Relaxed structures from a DFT study of As(NMe2)3 adsorbed on bare Cu(111)

They can include metastable forms and reference structures, such as a clean host or a free molecule. Learned potentials proposed many of the starting structures, and made any amorphous part.

A slab (AsC6Cu64H18N3), relaxed in r2SCAN+rVV10 with the first 32 atoms held:
92
Lattice="10.07 0 0 -5.035 8.7209 0 0 0 27" pbc="T T F"
Cu 0 1.454 5
Cu 2.518 1.454 5
Cu 5.035 1.454 5
Cu 7.553 1.454 5
Cu -1.259 3.634 5
Cu 1.259 3.634 5
Cu 3.776 3.634 5
Cu 6.294 3.634 5
Cu -2.518 5.814 5
Cu 0 5.814 5
Cu 2.518 5.814 5
Cu 5.035 5.814 5
Cu -3.776 7.994 5
Cu -1.259 7.994 5
Cu 1.259 7.994 5
Cu 3.776 7.994 5
Cu 1.259 0.727 7.056
Cu 3.776 0.727 7.056
Cu 6.294 0.727 7.056
Cu 8.811 0.727 7.056
Cu 0 2.907 7.056
Cu 2.518 2.907 7.056
Cu 5.035 2.907 7.056
Cu 7.553 2.907 7.056
Cu -1.259 5.087 7.056
Cu 1.259 5.087 7.056
Cu 3.776 5.087 7.056
Cu 6.294 5.087 7.056
Cu -2.518 7.267 7.056
Cu 0 7.267 7.056
Cu 2.518 7.267 7.056
Cu 5.035 7.267 7.056
Cu 2.48 0.022 9.078
Cu 4.996 0.021 9.087
Cu 7.515 0.024 9.095
Cu 10.034 0.023 9.087
Cu 1.218 2.227 9.126
Cu 3.741 2.216 9.104
Cu 6.259 2.206 9.095
Cu 8.772 2.205 9.092
Cu -0.017 4.371 9.131
Cu 4.984 4.374 9.113
Cu 7.516 4.385 9.086
Cu -1.299 6.561 9.081
Cu 1.222 6.561 9.084
Cu 3.741 6.561 9.086
Cu 6.257 6.561 9.085
Cu 2.474 4.363 9.154
Cu -0.065 1.465 11.108
Cu 2.469 1.463 11.082
Cu 5.007 1.466 11.111
Cu 7.506 1.479 11.138
Cu -1.331 3.66 11.117
Cu 6.269 3.661 11.129
Cu -2.566 5.847 11.122
Cu -0.064 5.868 11.097
Cu 2.474 5.875 11.094
Cu 4.995 5.857 11.103
Cu -3.828 8.022 11.111
Cu -1.306 8.021 11.111
Cu 1.213 8.027 11.125
Cu 3.727 8.032 11.127
Cu 3.764 3.659 11.218
Cu 1.17 3.663 11.317
H 4.909 5.889 13.345
H 3.809 0.245 13.516
As 3.286 3.514 13.504
N 1.329 3.729 13.499
H 1.648 5.826 13.616
H 2.137 0.779 13.655
H 0.524 1.776 13.675
H -0.036 5.304 13.697
C 0.982 5.062 14.023
C 3.083 0.73 14.191
H 5.587 1.581 14.225
C 0.495 2.735 14.192
H -0.541 3.083 14.153
C 4.521 5.952 14.369
H 3.849 6.822 14.417
N 3.538 2.037 14.642
N 3.87 4.721 14.745
H 5.378 6.138 15.029
H 2.948 0.08 15.064
C 4.941 1.923 15.05
H 1.021 5.09 15.118
H 0.791 2.603 15.239
H 5.319 2.872 15.421
H 5 1.18 15.852
C 3.47 4.665 16.135
H 2.924 3.744 16.336
H 2.84 5.524 16.402
H 4.353 4.687 16.788

A slab (AsC6Cu64H18N3), relaxed in r2SCAN+rVV10 with the first 32 atoms held:
92
Lattice="10.07 0 0 -5.035 8.7209 0 0 0 27" pbc="T T F"
Cu 0 1.454 5
Cu 2.518 1.454 5
Cu 5.035 1.454 5
Cu 7.553 1.454 5
Cu -1.259 3.634 5
Cu 1.259 3.634 5
Cu 3.776 3.634 5
Cu 6.294 3.634 5
Cu -2.518 5.814 5
Cu 0 5.814 5
Cu 2.518 5.814 5
Cu 5.035 5.814 5
Cu -3.776 7.994 5
Cu -1.259 7.994 5
Cu 1.259 7.994 5
Cu 3.776 7.994 5
Cu 1.259 0.727 7.056
Cu 3.776 0.727 7.056
Cu 6.294 0.727 7.056
Cu 8.811 0.727 7.056
Cu 0 2.907 7.056
Cu 2.518 2.907 7.056
Cu 5.035 2.907 7.056
Cu 7.553 2.907 7.056
Cu -1.259 5.087 7.056
Cu 1.259 5.087 7.056
Cu 3.776 5.087 7.056
Cu 6.294 5.087 7.056
Cu -2.518 7.267 7.056
Cu 0 7.267 7.056
Cu 2.518 7.267 7.056
Cu 5.035 7.267 7.056
Cu 2.485 0.021 9.09
Cu 4.994 0.022 9.086
Cu 7.514 0.017 9.085
Cu 10.036 0.019 9.098
Cu 1.223 2.199 9.092
Cu 3.737 2.223 9.132
Cu 6.254 2.2 9.08
Cu 8.774 2.201 9.092
Cu -0.035 4.387 9.085
Cu 2.499 4.37 9.129
Cu 4.973 4.388 9.146
Cu 7.514 4.386 9.083
Cu -1.296 6.566 9.088
Cu 1.222 6.562 9.082
Cu 3.754 6.555 9.108
Cu 6.244 6.558 9.114
Cu -0.054 1.485 11.134
Cu 2.454 1.465 11.119
Cu 5.001 1.46 11.109
Cu 7.505 1.477 11.111
Cu 6.266 3.642 11.081
Cu -1.302 3.663 11.114
Cu 1.18 3.652 11.102
Cu -2.542 5.849 11.112
Cu -0.048 5.847 11.119
Cu 2.451 5.862 11.092
Cu -3.812 8.043 11.132
Cu -1.303 8.022 11.132
Cu 1.204 8.023 11.121
Cu 3.724 8.041 11.109
Cu 5.005 5.873 11.217
Cu 3.706 3.628 11.315
H 3.699 7.992 13.349
N 3.718 3.805 13.499
H -2.097 4.161 13.509
As 4.898 5.378 13.504
H 2.078 5.153 13.602
H 4.983 2.115 13.69
H 6.665 2.99 13.661
H 1.664 3.439 13.683
C 2.391 4.19 14.013
H 3.313 1.87 14.159
C 4.142 2.583 14.199
C 7.189 3.783 14.19
H -2.336 6.371 14.234
H 2.348 7.56 14.413
C 3.44 7.688 14.371
N 6.296 4.839 14.641
N 4.158 6.495 14.745
H 3.72 8.516 15.034
H 7.687 3.343 15.062
H 2.379 4.24 15.108
C -2.962 5.987 15.056
H 4.401 2.774 15.248
H -3.588 6.795 15.426
H -2.297 5.657 15.86
C 4 6.119 16.134
H 4.51 5.177 16.332
H 2.939 6.019 16.4
H 4.435 6.886 16.788

A slab (AsC6Cu64H18N3), relaxed in r2SCAN+rVV10 with the first 32 atoms held:
92
Lattice="10.07 0 0 -5.035 8.7209 0 0 0 27" pbc="T T F"
Cu 0 1.454 5
Cu 2.518 1.454 5
Cu 5.035 1.454 5
Cu 7.553 1.454 5
Cu -1.259 3.634 5
Cu 1.259 3.634 5
Cu 3.776 3.634 5
Cu 6.294 3.634 5
Cu -2.518 5.814 5
Cu 0 5.814 5
Cu 2.518 5.814 5
Cu 5.035 5.814 5
Cu -3.776 7.994 5
Cu -1.259 7.994 5
Cu 1.259 7.994 5
Cu 3.776 7.994 5
Cu 1.259 0.727 7.056
Cu 3.776 0.727 7.056
Cu 6.294 0.727 7.056
Cu 8.811 0.727 7.056
Cu 0 2.907 7.056
Cu 2.518 2.907 7.056
Cu 5.035 2.907 7.056
Cu 7.553 2.907 7.056
Cu -1.259 5.087 7.056
Cu 1.259 5.087 7.056
Cu 3.776 5.087 7.056
Cu 6.294 5.087 7.056
Cu -2.518 7.267 7.056
Cu 0 7.267 7.056
Cu 2.518 7.267 7.056
Cu 5.035 7.267 7.056
Cu 2.479 0.022 9.095
Cu 4.996 0.021 9.091
Cu 7.515 0.022 9.091
Cu 10.033 0.041 9.129
Cu 1.202 2.194 9.13
Cu 3.735 2.203 9.085
Cu 6.259 2.205 9.085
Cu 8.791 2.195 9.129
Cu -0.038 4.383 9.095
Cu 2.478 4.381 9.086
Cu 4.997 4.384 9.085
Cu 7.518 4.382 9.092
Cu -1.298 6.561 9.094
Cu 1.219 6.562 9.094
Cu 3.741 6.563 9.088
Cu 6.256 6.567 9.095
Cu 2.483 1.478 11.111
Cu 4.989 1.48 11.106
Cu 7.488 1.476 11.107
Cu -1.308 3.684 11.126
Cu 1.21 3.679 11.114
Cu 3.734 3.668 11.109
Cu 6.242 3.669 11.11
Cu -2.566 5.844 11.133
Cu 2.467 5.845 11.113
Cu 4.989 5.838 11.115
Cu -0.051 5.851 11.129
Cu -3.809 8.014 11.131
Cu -1.302 8.017 11.125
Cu 1.203 8.019 11.127
Cu 3.715 8.014 11.106
Cu -0.057 1.48 11.32
H 7.306 2.053 13.243
H 3.128 1.957 13.252
H 1.867 4.039 13.329
H 3.919 7.648 13.289
As -0.008 1.482 13.741
H 2.676 0.615 14.329
C 2.737 1.7 14.262
C 7.408 2.262 14.316
C 1.513 3.757 14.344
C 4.319 7.537 14.306
H 4.795 6.55 14.352
N 1.453 2.319 14.528
H 6.825 3.168 14.515
H 0.536 4.213 14.497
N -4.786 8.576 14.6
N -1.274 2.479 14.668
H 6.951 1.424 14.866
H 3.471 2.071 14.985
H 3.464 7.546 15.002
H 2.229 4.178 15.058
C -4.357 8.52 15.988
C -1.115 2.663 16.102
H -3.77 7.607 16.143
H 1.298 0.658 16.237
H -0.062 2.744 16.364
H -1.621 3.589 16.399
H 8.511 1.839 16.679
H 4.862 8.492 16.683

The free adsorbate (AsC6H18N3), relaxed in r2SCAN+rVV10:
28
AsC6H18N3
As 0.445 0.152 -0.946
C -2.063 1.17 -1.644
N -1.408 0.143 -0.863
C -2.143 -0.219 0.331
H -1.458 1.423 -2.517
H -3.036 0.813 -2
H -2.24 2.095 -1.071
H -2.352 0.648 0.975
H -1.579 -0.953 0.906
H -3.107 -0.663 0.053
C 0.02 -2.601 -0.838
N 0.626 -1.507 -0.089
C 2.004 -1.827 0.256
H -0.009 -3.492 -0.204
H -0.998 -2.344 -1.124
H 0.582 -2.862 -1.75
H 2.626 -2.066 -0.622
H 2.462 -0.993 0.785
H 2.011 -2.703 0.911
C 0.655 0.931 1.837
N 1.126 1.121 0.482
C 1.476 2.494 0.188
H 0.376 -0.111 1.991
H 1.452 1.182 2.548
H -0.212 1.566 2.075
H 2.31 2.815 0.824
H 1.793 2.588 -0.852
H 0.644 3.195 0.357

A slab (AsC6Cu64H18N3), relaxed in rev-vdW-DF2 with the first 32 atoms held:
92
Lattice="10.204 0 0 -5.102 8.8369 0 0 0 27.3591" pbc="T T F"
Cu 0 1.473 5.066
Cu 2.551 1.473 5.066
Cu 5.102 1.473 5.066
Cu 7.653 1.473 5.066
Cu -1.276 3.682 5.066
Cu 1.276 3.682 5.066
Cu 3.826 3.682 5.066
Cu 6.378 3.682 5.066
Cu -2.551 5.891 5.066
Cu 0 5.891 5.066
Cu 2.551 5.891 5.066
Cu 5.102 5.891 5.066
Cu -3.826 8.1 5.066
Cu -1.276 8.1 5.066
Cu 1.276 8.1 5.066
Cu 3.826 8.1 5.066
Cu 1.276 0.737 7.15
Cu 3.826 0.737 7.15
Cu 6.378 0.737 7.15
Cu 8.928 0.737 7.15
Cu 0 2.946 7.15
Cu 2.551 2.946 7.15
Cu 5.102 2.946 7.15
Cu 7.653 2.946 7.15
Cu -1.276 5.155 7.15
Cu 1.276 5.155 7.15
Cu 3.826 5.155 7.15
Cu 6.378 5.155 7.15
Cu -2.551 7.364 7.15
Cu 0 7.364 7.15
Cu 2.552 7.364 7.15
Cu 5.102 7.364 7.15
Cu 2.515 0.021 9.195
Cu 5.066 0.019 9.204
Cu 7.618 0.022 9.214
Cu 10.17 0.021 9.204
Cu 3.793 2.243 9.221
Cu 6.345 2.233 9.213
Cu 8.892 2.233 9.211
Cu 1.236 2.257 9.245
Cu 5.053 4.43 9.23
Cu 7.619 4.442 9.204
Cu -1.314 6.646 9.199
Cu 1.241 6.646 9.202
Cu 3.793 6.647 9.202
Cu 6.344 6.647 9.203
Cu -0.014 4.427 9.251
Cu 2.508 4.418 9.275
Cu 2.505 1.481 11.224
Cu -0.06 5.944 11.24
Cu 5.066 5.931 11.248
Cu 2.514 5.95 11.238
Cu -0.06 1.482 11.253
Cu 5.077 1.482 11.256
Cu 7.61 1.496 11.287
Cu -1.343 3.707 11.265
Cu 6.356 3.707 11.276
Cu -2.595 5.923 11.272
Cu -3.874 8.125 11.26
Cu -1.319 8.126 11.259
Cu 1.234 8.131 11.274
Cu 3.782 8.134 11.276
Cu 3.818 3.704 11.36
Cu 1.193 3.71 11.483
H 4.924 5.896 13.558
H 3.703 0.176 13.691
As 3.345 3.498 13.702
N 1.358 3.782 13.68
H 1.774 5.874 13.772
H 2.051 0.794 13.894
H 0.476 1.855 13.878
H 0.059 5.426 13.894
C 1.079 5.137 14.202
C 3.02 0.698 14.397
H 5.575 1.404 14.399
C 0.485 2.827 14.387
H -0.546 3.215 14.351
C 4.615 5.916 14.618
N 3.55 1.983 14.839
H 3.956 6.797 14.758
N 3.97 4.676 14.986
C 4.956 1.806 15.228
H 5.529 6.067 15.224
H 2.886 0.045 15.28
H 1.142 5.173 15.305
H 0.782 2.694 15.444
H 5.393 2.753 15.566
H 4.993 1.081 16.059
C 3.588 4.592 16.384
H 3.055 3.652 16.578
H 2.945 5.444 16.678
H 4.487 4.616 17.03

A slab (AsC6Cu64H18N3), relaxed in vdW-DF2 with the first 32 atoms held:
92
Lattice="10.6168 0 0 -5.3084 9.1944 0 0 0 28.4661" pbc="T T F"
Cu 0 1.533 5.271
Cu 2.655 1.533 5.271
Cu 5.308 1.533 5.271
Cu 7.963 1.533 5.271
Cu -1.327 3.831 5.271
Cu 1.327 3.831 5.271
Cu 3.981 3.831 5.271
Cu 6.636 3.831 5.271
Cu -2.655 6.13 5.271
Cu 0 6.13 5.271
Cu 2.655 6.13 5.271
Cu 5.308 6.13 5.271
Cu -3.981 8.428 5.271
Cu -1.327 8.428 5.271
Cu 1.327 8.428 5.271
Cu 3.981 8.428 5.271
Cu 1.327 0.766 7.439
Cu 3.981 0.766 7.439
Cu 6.636 0.766 7.439
Cu 9.289 0.766 7.439
Cu 0 3.065 7.439
Cu 2.655 3.065 7.439
Cu 5.308 3.065 7.439
Cu 7.963 3.065 7.439
Cu -1.327 5.363 7.439
Cu 1.327 5.363 7.439
Cu 3.981 5.363 7.439
Cu 6.636 5.363 7.439
Cu -2.655 7.662 7.439
Cu 0 7.662 7.439
Cu 2.655 7.662 7.439
Cu 5.308 7.662 7.439
Cu 2.626 0.013 9.562
Cu 5.282 0.014 9.573
Cu 7.936 0.019 9.584
Cu 10.593 0.017 9.574
Cu 1.295 2.346 9.623
Cu 3.957 2.329 9.591
Cu 6.614 2.317 9.58
Cu 9.262 2.317 9.58
Cu -0.001 4.597 9.63
Cu 5.27 4.606 9.598
Cu 7.94 4.617 9.573
Cu -1.359 6.908 9.566
Cu 1.3 6.91 9.567
Cu 3.959 6.911 9.567
Cu 6.613 6.911 9.573
Cu 2.613 4.589 9.655
Cu -0.044 1.531 11.713
Cu 2.628 1.526 11.672
Cu 5.298 1.535 11.716
Cu -1.377 3.845 11.725
Cu 6.629 3.848 11.734
Cu -2.683 6.151 11.739
Cu -0.047 6.176 11.691
Cu 2.634 6.19 11.683
Cu 5.292 6.162 11.709
Cu -4.01 8.443 11.728
Cu -1.354 8.443 11.722
Cu 1.299 8.453 11.738
Cu 3.954 8.454 11.739
Cu 7.933 1.548 11.751
Cu 3.99 3.847 11.805
Cu 1.269 3.846 12.013
N 1.431 3.932 14.337
H 1.74 6.048 14.434
H 5.003 6.164 14.38
H 4.02 0.417 14.542
H 2.338 0.954 14.521
As 3.502 3.709 14.525
H 0.053 5.534 14.487
H 0.644 1.959 14.558
C 1.062 5.294 14.835
H -0.484 3.259 14.92
C 0.557 2.937 15.026
C 3.221 0.869 15.15
C 4.61 6.244 15.395
H 3.875 7.063 15.413
H 5.719 1.68 15.641
N 3.615 2.177 15.726
N 4.035 4.963 15.83
H 1.072 5.344 15.93
H 2.987 0.18 15.971
H 0.794 2.851 16.094
H 5.442 6.519 16.056
C 4.957 2.037 16.352
H 5.291 2.981 16.774
H 4.878 1.3 17.158
C 3.517 4.981 17.207
H 3.019 4.04 17.435
H 2.81 5.807 17.36
H 4.344 5.115 17.917

The free adsorbate (AsC6H18N3), relaxed in rev-vdW-DF2:
28
AsC6H18N3
As -0.987 0.408 0.081
C -1.744 -2.232 0.694
N -0.832 -1.451 -0.121
C 0.438 -2.109 -0.361
H -2.671 -1.668 0.876
H -2.016 -3.169 0.174
H -1.314 -2.514 1.678
H 0.954 -2.394 0.579
H 1.098 -1.449 -0.937
H 0.278 -3.035 -0.944
C -0.485 0.274 -2.683
N 0.079 0.793 -1.439
C 0.404 2.21 -1.569
H 0.277 0.338 -3.477
H -0.774 -0.777 -2.56
H -1.374 0.843 -3.029
H -0.463 2.829 -1.887
H 0.778 2.604 -0.617
H 1.191 2.33 -2.333
C 1.7 0.637 1.218
N 0.303 1.02 1.3
C -0.172 1.18 2.662
H 1.983 0.479 0.169
H 2.337 1.44 1.632
H 1.921 -0.289 1.788
H 0.367 2.005 3.161
H -1.244 1.429 2.665
H -0.029 0.27 3.282

The free adsorbate (AsC6H18N3), relaxed in vdW-DF2:
28
AsC6H18N3
As -0.998 0.422 0.061
C -1.743 -2.251 0.741
N -0.854 -1.482 -0.143
C 0.44 -2.148 -0.362
H -2.677 -1.708 0.902
H -1.99 -3.213 0.275
H -1.293 -2.465 1.724
H 0.958 -2.382 0.582
H 1.087 -1.516 -0.968
H 0.279 -3.094 -0.895
C -0.493 0.301 -2.75
N 0.094 0.814 -1.492
C 0.414 2.254 -1.622
H 0.252 0.395 -3.547
H -0.757 -0.749 -2.642
H -1.391 0.858 -3.067
H -0.458 2.866 -1.906
H 0.814 2.637 -0.685
H 1.171 2.375 -2.402
C 1.716 0.631 1.257
N 0.309 1.055 1.318
C -0.189 1.17 2.697
H 2.022 0.504 0.22
H 2.351 1.399 1.715
H 1.894 -0.314 1.795
H 0.367 1.951 3.229
H -1.244 1.452 2.695
H -0.082 0.236 3.272
